Relaxed structures from a DFT study of the coincidence interface of NiAl(110) with O-terminated α-quartz SiO2(0001)

They can include metastable forms and reference structures, such as a clean host or a free molecule. Learned potentials proposed many of the starting structures, and made any amorphous part.

A slab (Al90Ni90O96Si40), relaxed in r2SCAN with the first 54 atoms held:
316
Lattice="8.5906 0 0 0 20.2483 0 0 0 34.1565" pbc="T T F"
O 2.204 10.683 14.624
Si 1.721 12.199 14.605
Si 1.805 7.101 14.893
Si 5.924 9.851 14.873
Si 6.051 14.707 14.935
Si 1.688 17.089 14.898
Si 6.151 19.43 14.91
Si 5.831 4.633 15.025
Si 1.35 2.234 15.097
O 5.475 0.411 15.682
O 1.165 8.38 15.694
O 6.087 8.533 15.786
O 5.422 11.062 15.846
O 2.344 15.921 15.84
O 1.01 3.581 15.911
O 2.326 6.003 15.943
O 6.557 13.489 15.875
O 5.229 15.69 15.94
O 6.41 18.176 15.924
Al 2.36 9.73 16.027
O 0.728 17.831 15.995
O 6.87 3.853 16.061
O 1.46 12.817 16.132
O 1.416 0.973 16.16
O 4.889 5.296 16.207
Al 8.49 4.444 17.038
Al 3.287 5 17.088
Al 5.874 12.322 17.055
Al 5.809 16.915 17.105
Al 5.644 0.659 17.41
Al 0.334 8.46 17.432
Al 3.006 16.685 17.386
Al 0.069 16.781 17.367
Al 0.117 0.612 17.501
Al 2.833 0.674 17.464
Al 5.774 8.43 17.515
Al 0.188 12.48 17.488
Al 2.891 12.56 17.481
Ni 1.487 14.754 17.468
Ni 4.17 10.477 17.635
Ni 4.417 14.513 17.574
Ni 7.367 14.653 17.574
Al 5.869 4.613 17.673
Ni 1.561 18.764 17.69
Ni 4.206 18.799 17.728
Ni 7.201 18.951 17.679
Ni 7.101 2.482 17.775
Ni 1.925 3.15 17.752
Ni 1.363 6.28 17.791
Ni 7.521 10.481 17.824
Ni 4.3 2.659 17.867
Ni 7.466 6.517 17.876
Ni 2.962 8.428 17.928
Ni 1.549 10.507 18.022
O 7.322 11.431 6.172
O 2.916 14.086 6.194
O 7.268 16.512 6.218
O 2.901 19.05 6.245
O 3.16 3.878 6.354
O 7.377 5.991 6.394
O 2.803 8.532 6.392
O 7.217 1.296 6.459
O 6.461 12.319 7.208
O 6.37 17.322 7.287
O 2.169 19.983 7.339
O 2.311 4.772 7.397
O 6.549 6.927 7.42
O 2.059 9.523 7.427
O 2.139 14.891 7.357
O 6.408 2.117 7.587
Si 3.372 13.897 7.734
Si 7.663 11.368 7.753
Si 7.637 16.433 7.79
Si 3.346 18.957 7.797
Si 3.47 3.762 7.935
Si 3.321 8.625 7.922
Si 7.659 1.16 8.01
Si 7.773 6.004 7.96
O 4.706 9.326 8.287
O 0.399 12.027 8.34
O 4.736 14.509 8.285
O 4.754 19.504 8.302
O 0.315 17.189 8.39
O 0.509 6.693 8.505
O 0.411 1.822 8.551
O 4.79 4.358 8.594
O 7.245 10.092 8.646
O 3 12.563 8.564
O 7.307 15.114 8.662
O 2.912 17.713 8.725
O 2.99 2.497 8.8
O 7.395 4.772 8.939
O 7.285 20.103 8.883
O 3.007 7.452 8.994
Si 5.902 9.526 9.348
Si 1.658 12.093 9.343
Si 5.947 14.556 9.347
Si 1.539 17.232 9.437
Si 1.668 1.958 9.55
Si 5.856 19.592 9.471
Si 5.993 4.39 9.662
Si 1.597 6.974 9.652
O 6.242 8.102 10.032
O 1.904 10.64 10
O 6.202 13.082 9.961
O 1.754 15.758 10.043
O 2.04 0.513 10.161
O 6.057 18.155 10.181
O 6.139 2.969 10.418
O 1.84 5.63 10.527
O 5.433 10.597 10.475
O 1.358 13.17 10.513
O 5.544 15.568 10.545
O 5.347 0.432 10.552
O 1.058 8.18 10.585
O 1.195 18.288 10.62
O 1.266 3.015 10.715
O 5.668 5.563 10.731
Si 5.723 12.05 11.121
Si 5.972 7.067 11.239
Si 1.508 9.611 11.184
Si 1.523 14.633 11.174
Si 5.75 16.994 11.27
Si 1.631 19.689 11.301
Si 5.634 1.772 11.391
Si 1.434 4.407 11.512
O 4.389 12.596 11.852
O 0.142 14.903 11.979
O 0.388 0.045 12.12
O 4.251 2.197 12.121
O 7.327 7.046 12.132
O 4.695 7.519 12.099
O 2.84 9.389 12.053
O 0.302 10.211 12.061
O 2.848 14.695 12.108
O 4.374 17.286 12.074
O 6.91 11.948 12.201
O 7.045 16.922 12.248
O 0.019 4.721 12.255
O 2.917 19.475 12.252
O 6.779 1.478 12.485
O 2.639 4.242 12.6
Si 3.843 13.701 12.906
Si 3.859 8.576 12.976
Si 8.03 11.16 13.04
Si 8.112 15.981 13.014
Si 7.996 5.958 13.115
Si 3.835 18.439 13.084
Si 8.028 0.759 13.202
Si 3.628 3.141 13.267
O 0.804 16.773 13.591
O 4.848 9.622 13.688
O 0.37 12.305 13.729
O 5.102 14.383 13.652
O 5.177 19.1 13.66
O 0.663 6.566 13.907
O 0.221 1.934 13.993
O 4.872 3.832 14.036
O 6.811 5.544 14.141
O 3.067 7.719 14.102
O 2.938 13.078 14.069
O 7.339 10.251 14.179
O 7.396 15.341 14.307
O 2.957 17.921 14.335
O 7.571 19.877 14.258
O 2.788 2.302 14.36
Ni 4.485 12.616 19.318
Ni 4.451 16.676 19.344
Ni 7.176 16.694 19.277
Ni 7.215 12.618 19.386
Al 2.966 14.636 19.432
Ni 1.529 16.651 19.409
Ni 1.517 0.442 19.546
Ni 7.222 0.533 19.493
Al 0.161 2.541 19.516
Al 5.838 10.589 19.539
Al 0.121 14.625 19.461
Al 5.852 14.648 19.46
Al 0.067 18.701 19.542
Al 5.798 18.745 19.549
Ni 4.36 0.494 19.56
Ni 7.347 4.533 19.57
Ni 4.293 4.558 19.562
Al 5.811 6.531 19.591
Al 2.989 6.617 19.558
Ni 7.273 8.548 19.558
Ni 1.552 12.592 19.572
Al 2.918 18.692 19.617
Al 2.912 2.479 19.733
Al 5.795 2.547 19.686
Ni 1.557 4.583 19.689
Ni 4.517 8.583 19.689
Al 3.062 10.561 19.726
Al 0.16 6.578 19.772
Ni 1.482 8.598 19.81
Al 0.077 10.597 19.798
Ni 1.545 14.642 21.449
Al 3.01 12.64 21.543
Al 5.828 12.64 21.502
Ni 4.416 14.665 21.466
Ni 7.248 14.654 21.487
Al 0.078 16.662 21.459
Al 2.969 16.661 21.476
Al 5.835 16.681 21.467
Al 0.082 0.478 21.57
Al 2.941 0.464 21.617
Al 5.825 0.483 21.589
Ni 4.381 2.501 21.647
Ni 7.29 2.505 21.583
Al 5.828 4.524 21.612
Ni 4.406 6.534 21.592
Ni 7.232 6.532 21.646
Al 0.086 12.645 21.567
Ni 1.489 18.685 21.584
Ni 4.4 18.689 21.56
Ni 7.25 18.704 21.56
Ni 1.487 2.498 21.652
Al 0.107 4.533 21.66
Al 2.963 4.534 21.668
Ni 1.59 6.567 21.692
Al 0.076 8.58 21.721
Al 3.009 8.575 21.698
Al 5.857 8.566 21.67
Ni 1.576 10.613 21.702
Ni 4.456 10.601 21.674
Ni 7.203 10.624 21.673
Al 0.108 14.654 23.522
Al 2.968 14.659 23.517
Al 5.827 14.662 23.521
Ni 1.526 16.679 23.519
Ni 4.397 16.693 23.532
Ni 7.258 16.673 23.534
Ni 1.509 0.485 23.645
Ni 4.396 0.49 23.629
Ni 7.26 0.484 23.634
Al 5.839 2.507 23.638
Ni 1.547 12.627 23.598
Ni 4.415 12.636 23.585
Ni 7.249 12.636 23.595
Al 0.088 18.7 23.585
Al 2.956 18.706 23.58
Al 5.826 18.707 23.578
Al 0.087 2.515 23.656
Al 2.953 2.507 23.657
Ni 4.41 4.521 23.676
Ni 7.253 4.541 23.683
Ni 1.532 4.55 23.697
Al 5.823 6.549 23.673
Al 0.101 6.56 23.684
Al 2.993 6.555 23.692
Ni 1.553 8.584 23.72
Ni 4.42 8.576 23.736
Ni 7.248 8.577 23.722
Al 0.1 10.61 23.666
Al 2.991 10.608 23.678
Al 5.833 10.608 23.691
Ni 1.537 14.657 25.541
Ni 4.396 14.661 25.535
Ni 7.262 14.658 25.541
Al 5.827 0.478 25.65
Al 0.106 12.643 25.619
Al 2.973 12.643 25.623
Al 5.83 12.644 25.63
Al 0.102 16.677 25.565
Al 2.961 16.68 25.561
Al 5.828 16.68 25.567
Ni 1.527 18.711 25.594
Ni 4.392 18.707 25.586
Ni 7.259 18.704 25.593
Al 0.094 0.481 25.662
Al 2.961 0.48 25.651
Ni 1.529 2.507 25.663
Ni 4.398 2.503 25.66
Ni 7.255 2.506 25.66
Al 0.099 4.533 25.705
Al 2.971 4.532 25.702
Al 5.829 4.531 25.702
Ni 1.537 6.56 25.694
Ni 4.406 6.561 25.698
Ni 7.26 6.561 25.695
Al 0.106 8.586 25.725
Al 2.974 8.584 25.735
Al 5.835 8.586 25.743
Ni 1.54 10.611 25.673
Ni 4.401 10.613 25.691
Ni 7.27 10.613 25.677
Ni 1.537 12.65 27.537
Ni 4.398 12.649 27.545
Ni 7.267 12.651 27.537
Ni 1.533 16.681 27.48
Ni 4.393 16.679 27.478
Ni 7.26 16.68 27.482
Ni 1.534 0.47 27.57
Ni 4.396 0.466 27.563
Ni 7.25 0.467 27.57
Ni 1.536 4.523 27.615
Ni 4.399 4.527 27.615
Ni 7.259 4.525 27.615
Ni 1.533 8.59 27.639
Ni 7.272 8.592 27.644
Ni 4.402 8.595 27.65
Al 0.104 14.67 27.683
Al 2.967 14.671 27.683
Al 5.829 14.67 27.682
Al 0.099 18.69 27.714
Al 2.963 18.689 27.711
Al 5.825 18.688 27.712
Al 0.098 2.493 27.779
Al 2.966 2.493 27.777
Al 5.826 2.492 27.779
Al 0.105 6.554 27.812
Al 2.968 6.555 27.812
Al 5.833 6.557 27.817
Al 0.109 10.632 27.785
Al 2.965 10.63 27.787
Al 5.837 10.632 27.788
